Relaxed structures from a DFT study of these cases:
- a Ga dangling bond (backed by two As and one O) with Si in place of the Ga near the interface of Al2O3 on cation-terminated In0.5Ga0.5As(001)
- a Ga dangling bond (backed by two As and one O) near the interface of Al2O3 on cation-terminated In0.5Ga0.5As(001)

They can include metastable forms and reference structures, such as a clean host or a free molecule. Learned potentials proposed many of the starting structures, and made any amorphous part.

A periodic cell (Al58As48Ga27HIn28O98Si, charge -2), relaxed in r2SCAN:
261
Lattice="11.849 0 0 0 11.7451 0 0.4268 0.5867 31.418" pbc="T T T"
In 6.548 5.609 0.024
In 0.465 0.115 0.061
Ga 9.113 3.124 0.095
O 7.88 10.594 0.122
Ga 2.676 3.294 0.234
In 11.447 6.598 0.273
In 6.14 0.067 0.445
Ga 8.979 9.272 0.838
Ga 2.92 9.178 0.868
As 4.399 4.728 1.503
As 7.664 1.806 1.651
As 10.272 4.702 1.653
As 7.549 7.458 1.735
As 1.692 1.66 1.82
As 1.565 7.464 1.823
As 10.559 10.768 1.876
As 4.444 10.63 2.007
In 0.064 3.209 3.119
In 5.938 3.261 3.076
Ga 9.036 0.354 3.217
Ga 3.124 6.071 3.179
Ga 8.899 6.067 3.237
In 6.018 8.951 3.278
In 0.092 9.106 3.315
Ga 3.018 0.341 3.39
As 1.712 4.622 4.615
As 7.66 10.523 4.605
As 4.476 1.785 4.704
As 10.328 1.822 4.7
As 7.539 4.621 4.68
As 4.355 7.575 4.716
As 10.314 7.554 4.662
As 1.702 10.537 4.781
In 6.052 0.221 6.112
In 0.114 6.104 6.105
Ga 8.975 9.056 6.124
In 11.906 0.296 6.167
Ga 3.056 3.205 6.15
Ga 8.94 3.21 6.171
In 5.994 6.122 6.172
Ga 3.046 9.065 6.217
As 1.691 1.745 7.614
As 7.602 1.706 7.605
As 4.401 4.65 7.627
As 10.348 4.659 7.591
As 1.668 7.578 7.614
As 7.602 7.616 7.604
As 4.449 10.531 7.612
As 10.322 10.521 7.595
Ga 8.96 0.238 9.076
Ga 3.069 0.26 9.064
In 6.011 3.174 9.091
In 11.923 3.189 9.109
Ga 3.038 6.119 9.078
Ga 8.989 6.133 9.05
In 11.907 9.046 9.08
In 6.007 9.058 9.126
As 10.318 1.694 10.537
As 1.664 4.694 10.545
As 7.634 4.664 10.505
As 4.416 7.537 10.548
As 10.339 7.555 10.549
As 1.687 10.522 10.482
As 4.418 1.714 10.55
As 7.613 10.531 10.562
Ga 3.043 3.22 11.98
Ga 8.98 3.207 12.007
In 6.05 6.089 12.042
Ga 3.016 9.026 11.951
Ga 8.954 9.009 12.011
In 11.929 11.948 11.985
In 6.055 0.293 12.058
In 11.933 6.122 12.094
As 4.39 10.479 13.344
As 1.615 1.783 13.365
As 10.349 10.446 13.426
As 7.638 1.807 13.505
As 4.451 4.607 13.479
As 10.349 4.618 13.533
As 1.665 7.642 13.529
As 7.627 7.551 13.521
Ga 3.033 0.287 14.68
Ga 3.103 6.131 14.884
In 6.02 9.138 14.898
Ga 9.04 11.987 14.853
In 11.938 3.133 15.04
Ga 8.961 6.047 15.038
In 5.975 3.151 15.11
In 11.787 8.981 15.067
As 1.601 10.682 16.182
As 7.491 10.779 16.242
As 4.468 1.347 16.299
As 1.85 4.608 16.344
As 4.458 7.591 16.384
As 10.387 1.594 16.487
As 7.708 4.544 16.573
As 10.316 7.433 16.651
Ga 2.777 9.007 17.477
Ga 8.698 9.161 17.518
Ga 3.103 2.821 17.588
In 6.409 6.46 17.757
In 0.468 0.469 18.014
In 0.429 6.011 18.014
Si 9.439 3.157 18.214
O 1.449 7.846 18.167
O 7.305 8.21 18.383
In 6.126 0.531 18.471
O 1.585 2.191 18.553
O 4.336 3.311 18.929
O 8.589 2.095 19.078
O 2.591 9.946 19.117
O 8.676 10.182 19.182
O 3.466 6.04 19.519
O 4.062 0.674 19.69
O 0.75 4.741 19.73
Al 1.183 8.7 19.68
Al 4.641 4.82 19.762
O 6.135 5.819 19.784
Al 7.084 9.333 19.762
O 11.386 9.36 19.831
O 5.484 10.028 19.824
O 11.659 11.798 19.941
Al 1.162 3.05 20.03
Al 3.873 10.726 20.129
Al 10.158 10.701 20.12
Al 4.332 2.23 20.546
O 11.966 7.177 20.59
Al 8.161 1.6 20.749
O 6.376 2.233 20.831
O 11.505 2.575 20.827
Al 3.208 6.848 20.991
O 2.358 8.338 21.001
O 2.6 2.998 21.072
O 9.653 0.558 21.159
Al 0.556 5.641 21.215
O 7.255 8.229 21.2
Al 6.259 6.733 21.335
O 4.803 4.018 21.361
Al 10.989 8.464 21.405
O 9.6 9.708 21.532
Al 11.475 0.885 21.599
O 8.637 3.2 21.606
Al 6.756 3.719 21.884
O 3.165 10.663 21.859
O 7.43 11.973 21.893
Al 10.372 3.376 21.97
O 2.212 5.702 21.992
O 4.633 6.959 22.015
O 4.362 1.291 22.188
O 11.047 5.014 22.194
O 6.983 5.465 22.35
O 1.282 0.984 22.382
Al 3.125 4.11 22.42
Al 6.054 1.117 22.545
O 9.899 7.467 22.481
Al 8.481 8.623 22.519
O 0.365 9.15 22.541
Al 2.186 9.282 22.5
Al 2.923 0.446 22.777
Al 9.04 11.488 22.789
O 10.919 11.533 23.11
O 11.069 2.421 23.287
O 6.558 2.72 23.331
Al 10.342 6.088 23.464
O 1.659 3.786 23.612
O 4.205 4.781 23.689
O 2.911 8.123 23.672
O 8.544 10.005 23.731
Al 1.072 2.107 23.788
Al 3.846 6.586 23.779
O 8.878 1.187 23.943
O 7.618 7.708 23.855
Al 11.854 10.29 23.868
Al 7.368 5.991 24.015
O 9.034 5.2 24.231
O 1.805 10.341 24.158
O 6.21 0.477 24.347
O 2.831 1.325 24.346
O 11.797 6.404 24.446
Al 7.368 1.797 24.566
Al 1.222 5.131 24.727
O 5.275 6.808 24.784
Al 10.359 1.671 24.867
Al 2.424 8.989 25.136
Al 8.187 8.95 25.124
O 12.136 1.466 25.236
Al 5.083 4.727 25.237
O 6.857 4.817 25.233
O 2.668 5.945 25.275
O 11.042 9.565 25.258
O 6.363 9.552 25.421
O 9.492 7.579 25.574
Al 8.579 4.143 25.697
Al 11.429 7.787 25.722
O 10.259 3.347 25.796
Al 6.104 11.251 25.819
Al 3.732 1.498 25.858
Al 5.408 8.165 25.918
O 4.661 3.07 25.956
O 7.844 2.528 26.056
O 9.783 0.497 26.268
O 1.055 4.317 26.31
O 1.267 8.312 26.256
O 3.747 8.767 26.265
O 4.607 11.834 26.522
O 8.609 9.702 26.724
Al 10.303 10.51 26.706
Al 0.781 1.048 26.835
O 4.569 5.377 26.932
Al 2.651 5.112 27.015
O 2.434 1.501 27.112
Al 11.448 3.655 27.083
Al 9.399 6.648 27.062
O 11.162 6.565 27.057
O 6.588 7.481 27.108
O 12.128 11.178 27.074
O 6.974 12.048 27.195
Al 8.486 1.275 27.34
O 8.751 5.036 27.253
Al 2.622 8.091 27.626
Al 4.89 3.673 27.723
O 11.589 2.063 27.874
O 1.947 6.443 28.005
Al 7.649 8.83 28.051
O 3.133 3.813 28.207
Al 5.623 6.334 28.15
O 10.845 9.446 28.218
Al 5.443 12.113 28.333
Al 12.132 6.195 28.448
O 4.184 7.558 28.448
O 4.946 2.099 28.458
O 8.838 2.653 28.53
O 6.302 4.611 28.485
O 8.884 7.451 28.48
O 6.086 9.711 28.479
Al 12.232 10.413 28.627
Al 3.113 1.96 28.745
Al 8.045 4.207 28.712
O 11.764 4.486 28.687
O 1.978 9.524 28.714
O 9.253 12.035 28.806
O 3.741 11.902 29.134
Al 10.569 1.407 29.213
Al 10.015 8.466 29.463
Al 5.216 8.564 29.457
O 8.463 9.492 29.535
O 11.455 7.173 29.681
O 11.757 11.767 29.725
O 6.209 7.111 29.766
Al 3.05 10.482 29.769
Al 8.084 11.153 29.775
O 6.538 12.041 29.819
O 1.747 2.123 29.907
Al 0.658 3.522 30.009
O 8.352 4.735 30.428
O 10.911 2.663 30.565
O 4.199 9.39 30.602
H 4.145 3.228 30.687
O 1.506 4.637 31.059
O 10.477 8.803 31.184
O 2.159 10.793 31.252

A periodic cell (Al58As48Ga27HIn28O98Si, charge -1, net moment 1 μB), relaxed in r2SCAN:
261
Lattice="11.849 0 0 0 11.7451 0 0.4268 0.5867 31.418" pbc="T T T"
In 6.55 5.619 0.025
In 0.465 0.122 0.051
Ga 9.12 3.138 0.101
O 7.892 10.604 0.121
Ga 2.671 3.314 0.233
In 11.461 6.609 0.269
In 6.157 0.079 0.449
Ga 8.996 9.287 0.835
Ga 2.926 9.19 0.867
As 4.404 4.745 1.515
As 7.673 1.823 1.661
As 10.284 4.721 1.659
As 7.561 7.477 1.736
As 1.701 1.673 1.819
As 1.573 7.48 1.833
As 10.566 10.791 1.881
As 4.452 10.647 2.005
In 0.084 3.234 3.117
In 5.953 3.285 3.082
Ga 9.05 0.383 3.226
Ga 3.14 6.097 3.188
Ga 8.916 6.094 3.237
In 6.034 8.978 3.275
In 0.108 9.133 3.315
Ga 3.036 0.366 3.391
As 1.726 4.65 4.628
As 7.669 10.556 4.618
As 4.494 1.813 4.716
As 10.346 1.859 4.709
As 7.558 4.652 4.688
As 4.372 7.609 4.726
As 10.328 7.589 4.671
As 1.718 10.565 4.788
In 6.073 0.261 6.13
In 0.134 6.145 6.108
Ga 8.995 9.098 6.13
In 11.927 0.333 6.165
Ga 3.078 3.237 6.157
Ga 8.967 3.257 6.18
In 6.017 6.159 6.172
Ga 3.065 9.099 6.223
As 1.711 1.778 7.625
As 7.634 1.754 7.621
As 4.426 4.69 7.635
As 10.371 4.714 7.615
As 1.689 7.614 7.631
As 7.622 7.656 7.613
As 4.459 10.573 7.631
As 10.342 10.57 7.605
Ga 3.077 0.299 9.083
Ga 8.999 0.299 9.087
In 6.041 3.225 9.097
In 11.961 3.242 9.11
Ga 3.067 6.155 9.087
Ga 9.014 6.199 9.071
In 6.03 9.102 9.123
In 11.93 9.095 9.081
As 7.658 4.724 10.524
As 1.687 10.57 10.52
As 4.447 1.756 10.554
As 10.368 1.755 10.561
As 1.71 4.724 10.571
As 4.436 7.59 10.557
As 10.358 7.638 10.582
As 7.631 10.596 10.554
In 11.959 0.274 12.043
Ga 3.095 3.245 12.005
Ga 9.029 3.281 12.006
In 6.072 6.155 12.048
Ga 3.025 9.063 11.959
Ga 8.977 9.13 12.022
In 6.068 0.33 12.054
In 11.969 6.177 12.073
As 1.717 1.794 13.436
As 4.412 10.511 13.357
As 7.66 1.861 13.481
As 4.499 4.654 13.502
As 10.4 4.682 13.533
As 1.689 7.68 13.54
As 7.635 7.67 13.503
As 10.309 10.593 13.504
Ga 3.089 12 14.773
Ga 3.116 6.147 14.893
Ga 9.028 6.204 14.949
In 5.994 9.165 14.929
Ga 8.981 0.395 14.968
In 11.993 3.183 15.036
In 11.813 9.079 15.018
In 6.038 3.173 15.086
As 1.608 10.699 16.251
As 7.44 10.815 16.315
As 4.539 1.423 16.356
As 1.879 4.644 16.367
As 4.467 7.581 16.394
As 7.788 4.673 16.458
As 10.373 1.774 16.573
As 10.346 7.552 16.582
Ga 2.74 8.924 17.502
Ga 8.717 9.158 17.5
Ga 3.108 2.874 17.617
Si 9.637 3.756 17.818
In 6.406 6.447 17.783
In 0.251 5.899 17.991
In 0.424 0.502 18.055
O 1.391 7.766 18.152
In 6.061 0.364 18.383
O 7.334 8.178 18.363
O 1.619 2.172 18.565
O 4.364 3.292 18.945
O 7.816 1.133 18.999
O 2.687 9.864 19.118
O 8.728 10.094 19.172
O 3.501 6.03 19.504
O 4.23 0.643 19.622
O 0.765 4.702 19.73
Al 1.129 8.574 19.687
O 5.635 10.17 19.678
Al 4.653 4.799 19.778
O 6.159 5.781 19.786
Al 7.167 9.287 19.755
O 11.389 9.333 19.854
Al 1.173 3.016 20.048
O 11.647 11.772 19.96
Al 3.929 10.699 20.105
Al 10.156 10.676 20.138
Al 4.369 2.203 20.579
O 11.923 7.128 20.586
Al 8.019 1.41 20.703
O 11.493 2.533 20.783
O 6.272 2.167 20.908
Al 3.201 6.795 20.99
O 2.327 8.27 20.989
O 2.615 2.946 21.076
O 9.614 0.511 21.161
Al 0.532 5.592 21.212
O 7.224 8.205 21.198
O 8.585 3.097 21.443
O 4.79 4.017 21.377
Al 6.257 6.687 21.35
Al 10.965 8.429 21.419
O 9.575 9.659 21.529
Al 11.438 0.87 21.63
O 3.181 10.612 21.808
Al 10.314 3.312 21.891
Al 6.761 3.662 21.877
O 7.368 11.895 21.949
O 2.195 5.656 21.976
O 4.628 6.928 22.012
O 4.315 1.207 22.194
O 10.997 4.954 22.156
O 6.992 5.418 22.348
O 1.267 0.936 22.383
Al 3.119 4.078 22.426
O 9.876 7.424 22.481
Al 8.466 8.59 22.532
O 0.356 9.107 22.547
Al 2.177 9.24 22.465
Al 6.011 1.088 22.59
Al 9.007 11.463 22.808
Al 2.887 12.101 22.817
O 10.892 11.493 23.109
O 11.032 2.359 23.222
O 6.56 2.701 23.349
Al 10.326 6.032 23.444
O 1.637 3.758 23.602
O 4.188 4.755 23.7
O 2.904 8.103 23.653
O 8.537 9.97 23.738
Al 1.068 2.076 23.777
Al 3.83 6.561 23.795
O 8.851 1.166 23.949
O 7.594 7.678 23.853
Al 11.85 10.267 23.857
Al 7.361 5.958 24.017
O 1.827 10.347 24.104
O 9.018 5.162 24.221
O 6.174 0.471 24.384
O 2.814 1.296 24.358
O 11.78 6.365 24.423
Al 7.349 1.777 24.594
Al 1.21 5.105 24.725
O 5.261 6.788 24.788
Al 10.341 1.653 24.855
Al 8.172 8.924 25.132
Al 2.426 8.985 25.111
O 12.116 1.458 25.22
Al 5.077 4.702 25.244
O 6.85 4.799 25.245
O 11.042 9.547 25.249
O 2.652 5.932 25.267
O 6.354 9.535 25.423
O 9.478 7.558 25.568
Al 8.574 4.124 25.702
Al 11.421 7.766 25.7
O 10.256 3.333 25.775
Al 6.088 11.227 25.847
Al 3.722 1.478 25.869
Al 5.401 8.147 25.92
O 4.655 3.049 25.963
O 7.841 2.514 26.074
O 1.264 8.305 26.222
O 3.741 8.765 26.247
O 1.048 4.301 26.308
O 9.773 12.228 26.263
O 4.591 11.816 26.548
O 8.604 9.685 26.725
Al 10.298 10.495 26.7
Al 0.764 1.046 26.825
O 4.56 5.363 26.932
Al 2.641 5.102 27.015
O 11.16 6.56 27.048
O 2.417 1.494 27.115
Al 11.434 3.652 27.079
Al 9.396 6.639 27.063
O 6.589 7.467 27.107
O 12.121 11.172 27.06
O 6.965 12.038 27.208
Al 8.483 1.257 27.347
O 8.761 5.02 27.255
Al 2.614 8.091 27.609
Al 4.882 3.663 27.73
O 11.576 2.061 27.867
O 1.939 6.443 27.993
Al 5.619 6.322 28.147
Al 7.647 8.818 28.056
O 3.122 3.806 28.208
O 10.839 9.446 28.216
Al 5.431 12.11 28.348
Al 12.127 6.195 28.443
O 4.18 7.558 28.429
O 4.934 2.094 28.472
O 8.853 2.642 28.54
O 6.303 4.6 28.481
O 8.885 7.443 28.483
O 6.085 9.701 28.478
Al 12.223 10.42 28.62
Al 3.099 1.954 28.747
Al 8.048 4.198 28.717
O 11.758 4.486 28.681
O 1.968 9.522 28.702
O 9.246 12.025 28.805
O 3.727 11.901 29.145
Al 10.548 1.421 29.211
Al 10.016 8.464 29.465
Al 5.205 8.557 29.451
O 8.458 9.481 29.543
O 11.452 7.171 29.68
O 11.751 11.777 29.718
O 6.195 7.102 29.766
Al 3.036 10.475 29.767
Al 8.079 11.143 29.776
O 6.532 12.032 29.829
O 1.743 2.132 29.918
Al 0.653 3.532 30.009
O 8.351 4.736 30.432
O 10.909 2.674 30.569
O 4.188 9.383 30.597
H 4.149 3.275 30.683
O 1.498 4.653 31.059
O 10.493 8.816 31.182
O 2.15 10.791 31.253

A periodic cell (Al58As48Ga27HIn28O98Si, charge +1, net moment 1 μB), relaxed in r2SCAN:
261
Lattice="11.849 0 0 0 11.7451 0 0.4268 0.5867 31.418" pbc="T T T"
In 6.54 5.636 0.023
In 0.475 0.117 0.064
Ga 9.107 3.137 0.1
O 7.9 10.608 0.129
Ga 2.674 3.316 0.244
In 11.44 6.615 0.277
In 6.151 0.069 0.455
Ga 2.927 9.18 0.865
Ga 8.992 9.287 0.854
As 4.399 4.748 1.522
As 7.665 1.818 1.665
As 10.272 4.717 1.665
As 1.696 1.675 1.832
As 1.563 7.476 1.835
As 7.552 7.477 1.753
As 10.567 10.788 1.895
As 4.444 10.64 2.013
In 0.068 3.229 3.125
In 5.943 3.279 3.082
Ga 9.039 0.377 3.231
Ga 3.124 6.093 3.194
Ga 8.903 6.083 3.248
In 6.02 8.972 3.29
In 0.103 9.124 3.324
Ga 3.027 0.358 3.4
As 1.71 4.645 4.643
As 7.656 10.551 4.635
As 4.482 1.81 4.727
As 10.329 1.851 4.725
As 7.542 4.638 4.704
As 4.355 7.603 4.742
As 10.317 7.582 4.685
As 1.708 10.558 4.804
In 6.055 0.256 6.138
In 0.118 6.137 6.123
Ga 8.98 9.085 6.137
In 11.909 0.322 6.168
Ga 3.06 3.229 6.163
Ga 8.943 3.24 6.194
In 5.998 6.147 6.176
Ga 3.049 9.092 6.238
As 1.692 1.767 7.64
As 10.347 4.7 7.632
As 7.605 7.64 7.628
As 10.326 10.558 7.624
As 7.609 1.738 7.658
As 4.404 4.686 7.654
As 1.672 7.609 7.659
As 4.441 10.57 7.654
Ga 3.052 0.292 9.093
Ga 8.977 0.268 9.104
In 6.008 3.219 9.111
In 11.934 3.223 9.111
Ga 3.048 6.148 9.103
Ga 8.988 6.177 9.077
In 6.012 9.088 9.124
In 11.91 9.09 9.099
As 10.344 1.735 10.583
As 4.405 1.759 10.585
As 1.673 4.716 10.584
As 7.624 4.718 10.557
As 4.423 7.586 10.586
As 10.341 7.608 10.598
As 7.621 10.545 10.595
As 1.663 10.57 10.555
In 6.044 0.313 12.027
Ga 3.037 3.247 12.017
Ga 8.994 3.254 12
Ga 3.006 9.057 11.968
In 11.929 0.268 12.07
In 6.053 6.159 12.081
In 11.949 6.167 12.093
Ga 8.963 9.055 12.052
As 4.393 10.519 13.367
As 1.636 1.838 13.494
As 7.632 1.837 13.487
As 4.433 4.674 13.518
As 10.314 10.509 13.527
As 10.363 4.659 13.556
As 7.656 7.59 13.615
As 1.676 7.669 13.568
Ga 3.051 0.282 14.731
Ga 8.971 0.328 14.887
Ga 3.064 6.146 14.942
In 5.979 9.151 14.904
In 5.985 3.186 15.023
In 11.938 3.261 15.117
Ga 9.063 6.085 15.087
In 11.804 9 15.078
As 1.604 10.718 16.21
As 4.462 1.493 16.315
As 7.471 10.781 16.316
As 4.512 7.576 16.403
As 1.777 4.742 16.498
As 10.37 1.608 16.551
As 7.696 4.503 16.607
As 10.391 7.457 16.716
Ga 2.901 9.075 17.426
Ga 8.774 9.138 17.522
Ga 3.069 2.946 17.63
In 6.433 6.461 17.824
Si 8.873 2.765 18.012
In 0.483 0.473 18.07
O 1.532 8.024 18.159
In 5.973 12.068 18.221
In 0.518 6.207 18.324
O 7.395 8.188 18.404
O 1.63 2.152 18.589
O 7.982 1.663 18.855
O 4.351 3.353 18.931
O 2.792 10.06 19.095
O 8.745 10.218 19.129
O 3.386 6.04 19.514
O 4.323 0.709 19.587
Al 1.348 8.994 19.603
O 5.71 10.254 19.658
O 0.743 4.65 19.776
Al 4.596 4.856 19.788
O 6.088 5.848 19.801
Al 7.228 9.329 19.771
O 11.491 9.352 19.817
O 11.699 11.774 19.983
Al 1.176 2.982 20.08
Al 10.21 10.67 20.135
Al 4.028 10.798 20.162
O 11.835 6.994 20.475
Al 4.411 2.262 20.56
Al 8.062 1.516 20.752
O 6.33 2.219 20.821
O 11.478 2.529 20.798
O 2.299 8.346 20.95
Al 3.129 6.837 21.001
O 9.602 0.522 21.094
O 2.635 2.954 21.084
O 7.213 8.239 21.198
Al 0.495 5.545 21.263
Al 11.021 8.365 21.338
O 4.801 4.023 21.364
Al 6.227 6.736 21.373
O 9.605 9.573 21.417
O 8.614 3.139 21.456
Al 11.453 0.882 21.651
O 3.218 10.635 21.811
Al 10.333 3.317 21.944
Al 6.72 3.708 21.878
O 7.377 11.932 21.879
O 2.161 5.681 21.995
O 4.581 6.947 21.988
O 4.351 1.206 22.144
O 10.994 4.937 22.238
O 6.958 5.449 22.35
O 1.287 0.95 22.38
Al 3.096 4.093 22.444
O 9.917 7.409 22.46
Al 8.514 8.57 22.5
O 0.361 9.074 22.511
Al 2.179 9.264 22.48
Al 6.022 1.071 22.606
Al 9.01 11.492 22.796
Al 2.91 12.133 22.812
O 10.888 11.451 23.017
O 11.045 2.317 23.227
O 6.563 2.686 23.311
Al 10.304 6.056 23.499
O 1.628 3.762 23.602
O 2.904 8.111 23.638
O 4.193 4.759 23.689
O 8.567 9.976 23.671
Al 1.083 2.071 23.797
Al 3.826 6.568 23.812
O 7.627 7.69 23.824
Al 11.829 10.237 23.82
O 8.864 1.18 23.922
Al 7.304 5.988 24.04
O 1.811 10.342 24.072
O 8.98 5.177 24.229
O 2.838 1.312 24.345
O 6.208 0.458 24.358
O 11.785 6.378 24.437
Al 7.36 1.787 24.586
Al 1.207 5.118 24.735
O 5.304 6.807 24.739
Al 10.338 1.676 24.892
Al 8.192 8.941 25.099
Al 2.425 8.992 25.106
O 12.118 1.443 25.222
Al 5.063 4.67 25.246
O 6.827 4.78 25.237
O 2.66 5.944 25.25
O 11.039 9.559 25.232
O 6.373 9.543 25.385
O 9.495 7.559 25.544
Al 8.565 4.141 25.706
Al 11.429 7.778 25.712
O 10.267 3.357 25.769
Al 6.101 11.225 25.845
Al 3.723 1.473 25.883
Al 5.417 8.159 25.901
O 4.656 3.035 25.958
O 7.857 2.519 26.053
O 1.267 8.32 26.219
O 3.751 8.758 26.223
O 9.766 0.495 26.254
O 1.059 4.303 26.308
O 4.594 11.804 26.521
O 8.61 9.697 26.694
Al 10.302 10.507 26.7
Al 0.762 1.046 26.838
O 4.556 5.364 26.91
Al 2.645 5.104 27.027
O 2.416 1.491 27.115
Al 11.44 3.665 27.09
O 11.162 6.567 27.052
Al 9.397 6.65 27.055
O 6.592 7.471 27.083
O 12.114 11.173 27.062
O 6.968 12.05 27.195
O 8.749 5.037 27.251
Al 8.481 1.273 27.36
Al 2.622 8.096 27.607
Al 4.885 3.662 27.737
O 11.567 2.065 27.862
O 1.938 6.452 27.984
Al 7.644 8.835 28.037
Al 5.62 6.333 28.136
O 3.13 3.806 28.209
O 10.836 9.447 28.208
O 4.185 7.56 28.415
O 6.066 9.713 28.434
Al 5.439 12.095 28.353
O 4.937 2.084 28.458
O 8.817 2.66 28.529
O 6.292 4.613 28.476
Al 12.127 6.205 28.453
O 8.879 7.462 28.466
Al 12.226 10.412 28.621
Al 8.036 4.216 28.722
O 11.768 4.492 28.686
O 1.974 9.523 28.694
Al 3.103 1.949 28.755
O 9.258 12.041 28.804
O 3.731 11.896 29.137
Al 10.578 1.406 29.226
Al 5.209 8.569 29.436
Al 10.004 8.473 29.462
O 8.447 9.499 29.521
O 6.207 7.119 29.749
O 11.446 7.183 29.683
O 11.765 11.769 29.721
Al 3.038 10.474 29.767
Al 8.097 11.16 29.788
O 6.54 12.026 29.829
O 1.738 2.129 29.913
Al 0.654 3.534 30.022
O 8.343 4.748 30.436
O 10.905 2.675 30.567
O 4.195 9.384 30.592
H 4.144 3.259 30.693
O 1.502 4.651 31.069
O 10.47 8.818 31.182
O 2.152 10.784 31.253
